Relaxed point defects in LaSb3P2O14 (R-3m)

Each is one defect in a periodic cell, named by the atoms that it adds and removes. Nearby atoms may have rearranged, and its site needn't be the most stable one. Unless it was free, the lattice is the bulk crystal's, which may come from another functional.

One interstitial H atom (HLa4O56P8Sb12, charge +1), loosely relaxed in r2SCAN+rVV10:
81
Lattice="-7.2518 -4.1868 6.2606 0 8.3736 6.2606 -7.2518 4.1868 -6.2606" pbc="T T T"
H -8.416 3.529 -4.051
O -7.563 4.007 -3.858
P -7.354 4.128 -2.297
O -6.055 3.423 -1.907
O -7.315 5.606 -1.907
O -8.597 3.412 -1.774
O -12.306 1.271 -0.404
O -5.063 1.268 -0.414
O -2.138 1.258 -0.416
O -3.62 3.774 -0.445
O -8.689 7.546 -0.415
O -5.798 7.545 -0.449
O -7.233 10.081 -0.417
O -9.405 1.264 -0.336
O -10.861 3.788 -0.339
Sb -10.861 0.004 0.04
La -7.233 0.004 0.013
Sb -3.601 0.019 0.027
Sb -5.418 3.141 0.022
Sb -12.68 3.157 0.04
La -10.872 6.3 0.014
Sb -7.241 6.302 0.019
Sb -9.041 9.439 0.027
Sb -9.073 3.139 0.148
O -5.786 5.036 0.386
O -7.233 2.529 0.472
O -8.681 5.04 0.474
O -10.896 0.625 1.929
O -3.574 0.66 1.908
O -12.162 2.818 1.929
O -4.861 2.846 1.901
O -2.336 2.865 1.884
O -7.221 6.932 1.898
O -8.471 9.139 1.907
O -5.943 9.111 1.884
O -9.626 2.82 2.006
O -7.199 -0.049 2.353
P -3.59 2.131 2.439
O -3.548 6.331 2.372
O -10.897 6.357 2.353
P -7.206 8.391 2.439
P -10.915 2.076 2.488
P -7.208 -0.025 3.835
P -10.881 6.336 3.835
O -3.574 2.124 3.92
P -3.567 6.319 3.853
O -7.203 8.408 3.92
O -10.951 2.055 3.967
O -7.216 1.446 4.344
O -9.609 5.593 4.341
O -8.475 -0.753 4.377
O -5.947 -0.742 4.401
O -12.145 5.604 4.376
O -4.84 5.586 4.363
O -2.305 5.601 4.411
O -10.869 7.788 4.4
O -3.559 7.772 4.41
O -8.691 3.359 5.77
O -5.77 3.363 5.791
O -7.23 5.886 5.794
Sb -7.234 2.109 6.206
Sb -9.05 5.245 6.206
Sb -5.414 5.251 6.226
Sb -9.047 -1.035 6.255
La -10.857 2.117 6.293
Sb -12.67 5.246 6.256
O -7.238 -1.694 6.708
O -8.691 0.854 6.657
O -5.793 0.857 6.693
O -10.86 4.611 6.66
O -3.602 4.628 6.692
O -12.344 7.144 6.708
O -9.407 7.121 6.694
O -5.047 7.133 6.694
O -2.112 7.159 6.793
O -7.239 2.738 8.086
O -8.504 4.928 8.086
O -5.97 4.931 8.102
P -7.24 4.198 8.6
O -7.245 4.195 10.087
La -7.189 4.226 12.315

One interstitial H atom (HLa4O56P8Sb12, charge -1), loosely relaxed in r2SCAN+rVV10:
81
Lattice="-7.2518 -4.1868 6.2606 0 8.3736 6.2606 -7.2518 4.1868 -6.2606" pbc="T T T"
La -7.253 4.193 -6.186
O -7.253 4.644 -3.961
H -7.251 2.635 -3.239
P -7.251 3.908 -2.608
O -8.627 3.468 -1.869
O -5.875 3.47 -1.868
O -7.251 5.483 -1.836
O -8.707 7.524 -0.457
O -5.794 7.524 -0.456
O -9.43 1.248 -0.397
O -5.072 1.248 -0.399
O -12.337 1.259 -0.419
O -2.165 1.259 -0.42
O -10.901 3.787 -0.412
O -3.601 3.787 -0.414
O -7.252 10.06 -0.422
Sb -7.252 6.21 -0.081
Sb -10.886 0.005 0.027
La -7.251 0.029 -0.022
Sb -3.616 0.006 0.026
Sb -9.066 3.163 -0.011
Sb -5.433 3.162 -0.01
La -10.855 6.283 0
La -3.643 6.277 0.001
Sb -9.055 9.4 -0.003
Sb -5.45 9.402 -0.002
O -7.25 2.512 0.415
O -8.736 5.026 0.519
O -5.767 5.026 0.518
O -7.251 6.879 1.824
O -10.909 0.632 1.91
O -3.594 0.633 1.908
O -12.144 2.846 1.895
O -9.616 2.805 1.878
O -4.888 2.806 1.879
O -2.358 2.846 1.895
O -8.522 9.06 1.878
O -5.981 9.06 1.878
O -7.251 0.014 2.353
P -10.887 2.103 2.43
P -3.616 2.103 2.429
O -10.888 6.313 2.366
O -3.615 6.313 2.366
P -7.252 8.313 2.395
P -7.251 0.013 3.839
P -10.882 6.298 3.849
P -3.62 6.298 3.849
O -10.866 2.117 3.914
O -3.636 2.117 3.913
O -7.251 8.292 3.883
O -8.519 -0.713 4.375
O -5.984 -0.712 4.375
O -7.251 1.476 4.377
O -12.145 5.561 4.38
O -9.614 5.567 4.381
O -4.889 5.567 4.38
O -2.357 5.561 4.379
O -10.885 7.753 4.398
O -3.617 7.753 4.398
O -8.705 3.359 5.831
O -5.798 3.358 5.831
O -7.251 5.872 5.838
Sb -9.06 -1.038 6.269
Sb -5.443 -1.037 6.269
Sb -7.252 2.104 6.265
Sb -9.068 5.241 6.267
Sb -5.434 5.24 6.267
O -7.251 -1.648 6.666
O -8.704 0.856 6.698
O -5.798 0.857 6.699
O -10.878 4.6 6.691
O -3.625 4.601 6.692
O -12.329 7.104 6.713
O -9.422 7.123 6.707
O -5.08 7.124 6.705
O -2.175 7.103 6.714
O -7.251 2.74 8.151
O -8.516 4.928 8.153
O -5.986 4.928 8.153
P -7.251 4.198 8.699
O -7.25 4.201 10.18

One interstitial H atom (HLa4O56P8Sb12, atomic moments summing to 0.6 μB), loosely relaxed in r2SCAN+rVV10:
81
Lattice="-7.2518 -4.1868 6.2606 0 8.3736 6.2606 -7.2518 4.1868 -6.2606" pbc="T T T"
O -7.251 4.295 -3.907
H -7.253 2.168 -3.234
P -7.251 4.24 -2.42
O -8.528 3.526 -1.873
O -5.974 3.526 -1.873
O -7.251 5.7 -1.879
O -12.335 1.26 -0.427
O -9.421 1.268 -0.431
O -5.081 1.268 -0.431
O -2.167 1.26 -0.427
O -10.88 3.785 -0.425
O -3.622 3.785 -0.425
O -8.71 7.539 -0.436
O -5.792 7.539 -0.435
O -7.251 10.063 -0.408
Sb -10.877 0.008 0.004
La -7.252 0.01 0.005
Sb -3.625 0.009 0.004
Sb -9.066 3.157 0.008
Sb -5.437 3.157 0.007
Sb -7.251 6.289 0.006
O -7.251 2.515 0.42
O -8.711 5.04 0.445
O -5.791 5.04 0.445
O -10.875 0.64 1.887
O -3.628 0.64 1.887
O -12.143 2.831 1.888
O -9.612 2.832 1.892
O -4.89 2.832 1.892
O -2.359 2.831 1.888
O -7.252 6.878 1.892
O -8.53 9.049 1.882
O -5.973 9.049 1.882
O -7.251 0.012 2.356
P -10.878 2.101 2.428
P -3.624 2.101 2.428
O -10.88 6.292 2.356
O -3.624 6.292 2.356
P -7.251 8.339 2.429
P -7.251 0.01 3.841
P -10.879 6.291 3.84
P -3.623 6.291 3.84
O -10.879 2.098 3.912
O -3.622 2.098 3.911
O -7.251 8.306 3.915
O -8.517 -0.721 4.378
O -5.985 -0.721 4.378
O -7.251 1.47 4.38
O -12.146 5.561 4.378
O -9.615 5.561 4.379
O -4.888 5.56 4.379
O -2.356 5.562 4.378
O -10.881 7.753 4.38
O -3.621 7.753 4.38
O -8.707 3.355 5.832
O -5.795 3.354 5.832
O -7.251 5.877 5.834
La -7.252 -4.18 6.258
Sb -9.063 -1.038 6.264
Sb -5.439 -1.038 6.264
La -10.877 2.102 6.264
Sb -7.251 2.103 6.265
La -3.625 2.103 6.264
Sb -12.688 5.235 6.262
Sb -9.063 5.243 6.262
Sb -5.44 5.242 6.262
Sb -1.815 5.234 6.262
O -7.251 -1.674 6.689
O -8.707 0.85 6.696
O -5.796 0.85 6.697
O -10.874 4.607 6.692
O -3.629 4.607 6.693
O -12.335 7.124 6.701
O -9.419 7.131 6.694
O -5.083 7.132 6.693
O -2.168 7.124 6.702
O -7.251 2.737 8.149
O -8.516 4.928 8.148
O -5.986 4.929 8.148
P -7.251 4.198 8.686
O -7.251 4.197 10.171
